Relaxed surfaces of HfNbGaC (P-3m1)

Miller indices refer to the conventional cell with roughly a = 3.2 Å, c = 13.7 Å. A slab's termination, or an adsorbate's site, needn't be the most stable one. Unless it was free, the lattice is the bulk crystal's, which may come from another functional.

A (0001) slab with CGa2Hf2 beyond the crystal's formula (C3Ga4Hf4Nb2), relaxed in r2SCAN:
13
Lattice="3.2091 0 0 -1.6045 2.7791 0 0 0 35.7574" pbc="T T F"
Ga 0 1.853 7.532
Hf 1.605 0.926 9.744
C 0 0 11.033
Hf 0 1.853 12.29
Ga 1.605 0.926 14.534
Nb 0 1.853 16.688
C 0 0 17.879
Nb 1.605 0.926 19.069
Ga 0 1.853 21.223
Hf 1.605 0.926 23.467
C 0 0 24.725
Hf 0 1.853 26.013
Ga 1.605 0.926 28.225

A (0001) slab with CGa2Nb2 beyond the crystal's formula (C3Ga4Hf2Nb4), relaxed in r2SCAN:
13
Lattice="3.2091 0 0 -1.6045 2.7791 0 0 0 35.4366" pbc="T T F"
Ga 1.605 0.926 7.545
Nb 0 1.853 9.678
C 0 0 10.876
Nb 1.605 0.926 12.059
Ga 0 1.853 14.206
Hf 1.605 0.926 16.449
C 0 0 17.718
Hf 0 1.853 18.988
Ga 1.605 0.926 21.231
Nb 0 1.853 23.378
C 0 0 24.56
Nb 1.605 0.926 25.759
Ga 0 1.853 27.892

A (0001) slab with CHf2 beyond the crystal's formula (C3Ga2Hf4Nb2), relaxed in r2SCAN:
11
Lattice="3.2091 0 0 -1.6045 2.7791 0 0 0 31.2677" pbc="T T F"
Hf 1.605 0.926 7.491
C 0 0 8.765
Hf 0 1.853 10.032
Ga 1.605 0.926 12.28
Nb 0 1.853 14.444
C 0 0 15.634
Nb 1.605 0.926 16.823
Ga 0 1.853 18.988
Hf 1.605 0.926 21.236
C 0 0 22.503
Hf 0 1.853 23.776
